Relaxed surfaces of ScNi4Sn (F-43m)

Miller indices refer to the conventional cell with roughly a = 6.8 Å. A slab's termination, or an adsorbate's site, needn't be the most stable one. Unless it was free, the lattice is the bulk crystal's, which may come from another functional.

A (100) slab (24 Ni, 6 Sc and 6 Sn atoms), relaxed in RPBE:
36
Lattice="6.9787 0 0 0 6.9787 0 0 0 25.368" pbc="T T F"
Sc 0 0 7.842
Ni 6.347 2.483 8.447
Ni 0.632 4.495 8.447
Ni 4.501 0.641 8.481
Ni 2.477 6.338 8.481
Sn 2.033 2.023 8.821
Sn 4.945 4.956 8.821
Ni 4.406 2.616 9.953
Ni 2.573 4.362 9.953
Ni 6.138 0.899 10.254
Ni 0.841 6.08 10.254
Sc 3.489 0 10.899
Sc 0 3.489 10.902
Ni 2.654 2.564 11.723
Ni 4.324 4.415 11.723
Ni 0.92 0.82 11.916
Ni 6.059 6.159 11.916
Sn 5.18 1.745 12.684
Sn 1.799 5.234 12.684
Ni 0.92 2.669 13.452
Ni 6.059 4.309 13.452
Ni 2.654 0.926 13.645
Ni 4.324 6.053 13.645
Sc 0 0 14.466
Sc 3.489 3.489 14.469
Ni 6.138 2.59 15.114
Ni 0.841 4.388 15.114
Ni 4.406 0.873 15.415
Ni 2.573 6.106 15.415
Sn 2.033 1.467 16.547
Sn 4.945 5.512 16.547
Ni 6.347 1.006 16.921
Ni 4.501 2.849 16.887
Ni 2.477 4.13 16.887
Ni 0.632 5.973 16.921
Sc 0 3.489 17.526

A (100) slab with C added as an adsorbate (1 C, 24 Ni, 6 Sc and 6 Sn atoms), relaxed in RPBE with the first 25 atoms held:
37
Lattice="6.9787 0 0 0 6.9787 0 0 0 25.368" pbc="T T F"
Sc 0 0 6.592
Ni 4.501 0.641 7.231
Ni 6.347 2.483 7.197
Ni 0.632 4.495 7.197
Ni 2.477 6.338 7.231
Sn 2.033 2.023 7.571
Sn 4.945 4.956 7.571
Ni 4.406 2.616 8.703
Ni 2.573 4.362 8.703
Ni 6.138 0.899 9.004
Ni 0.841 6.08 9.004
Sc 3.489 0 9.649
Sc 0 3.489 9.652
Ni 2.654 2.564 10.473
Ni 4.324 4.415 10.473
Ni 0.92 0.82 10.666
Ni 6.059 6.159 10.666
Sn 5.18 1.745 11.434
Sn 1.799 5.234 11.434
Ni 0.92 2.669 12.202
Ni 6.059 4.309 12.202
Ni 2.654 0.926 12.395
Ni 4.324 6.053 12.395
Sc 0 0 13.216
Sc 3.489 3.489 13.219
Ni 6.174 2.6 13.833
Ni 0.833 4.407 13.829
Ni 4.317 0.948 14.222
Ni 2.56 6.143 14.179
Sn 1.914 1.531 15.307
C 5.14 2.251 15.287
Sn 4.828 5.65 15.48
Ni 0.572 5.94 15.649
Ni 2.337 4.202 15.657
Ni 6.329 0.956 15.823
Sc 6.889 3.564 16.33
Ni 4.22 3.171 16.464

A (100) slab with O added as an adsorbate (24 Ni, 1 O, 6 Sc and 6 Sn atoms), relaxed in RPBE with the first 25 atoms held:
37
Lattice="6.9787 0 0 0 6.9787 0 0 0 25.368" pbc="T T F"
Sc 0 0 6.592
Ni 4.501 0.641 7.231
Ni 6.347 2.483 7.197
Ni 0.632 4.495 7.197
Ni 2.477 6.338 7.231
Sn 2.033 2.023 7.571
Sn 4.945 4.956 7.571
Ni 4.406 2.616 8.703
Ni 2.573 4.362 8.703
Ni 6.138 0.899 9.004
Ni 0.841 6.08 9.004
Sc 3.489 0 9.649
Sc 0 3.489 9.652
Ni 2.654 2.564 10.473
Ni 4.324 4.415 10.473
Ni 0.92 0.82 10.666
Ni 6.059 6.159 10.666
Sn 5.18 1.745 11.434
Sn 1.799 5.234 11.434
Ni 0.92 2.669 12.202
Ni 6.059 4.309 12.202
Ni 2.654 0.926 12.395
Ni 4.324 6.053 12.395
Sc 0 0 13.216
Sc 3.489 3.489 13.219
Ni 6.155 2.601 13.94
Ni 0.842 4.396 13.877
Ni 4.429 0.901 14.112
Ni 2.578 6.119 14.132
Sn 1.962 1.53 15.14
Sn 4.998 5.455 15.141
Ni 2.527 4.163 15.589
Ni 0.65 6.037 15.621
Ni 6.238 0.944 15.849
Ni 4.429 2.767 15.818
Sc 0.02 3.516 16.425
O 5.711 2.242 17.125

A (100) slab with O added as an adsorbate (24 Ni, 1 O, 6 Sc and 6 Sn atoms), relaxed in RPBE with the first 25 atoms held:
37
Lattice="6.9787 0 0 0 6.9787 0 0 0 25.368" pbc="T T F"
Sc 0 0 6.592
Ni 4.501 0.641 7.231
Ni 6.347 2.483 7.197
Ni 0.632 4.495 7.197
Ni 2.477 6.338 7.231
Sn 2.033 2.023 7.571
Sn 4.945 4.956 7.571
Ni 4.406 2.616 8.703
Ni 2.573 4.362 8.703
Ni 6.138 0.899 9.004
Ni 0.841 6.08 9.004
Sc 3.489 0 9.649
Sc 0 3.489 9.652
Ni 2.654 2.564 10.473
Ni 4.324 4.415 10.473
Ni 0.92 0.82 10.666
Ni 6.059 6.159 10.666
Sn 5.18 1.745 11.434
Sn 1.799 5.234 11.434
Ni 0.92 2.669 12.202
Ni 6.059 4.309 12.202
Ni 2.654 0.926 12.395
Ni 4.324 6.053 12.395
Sc 0 0 13.216
Sc 3.489 3.489 13.219
Ni 6.137 2.586 13.888
Ni 0.79 4.407 13.92
Ni 2.534 6.104 14.09
Ni 4.425 0.82 14.162
Sn 2.01 1.463 15.243
Sn 4.909 5.468 15.252
Ni 4.484 2.771 15.617
Ni 2.535 4.122 15.583
Ni 6.356 1.002 15.675
Ni 0.83 6.038 15.778
Sc 0.011 3.544 16.423
O 6.445 5.328 16.962
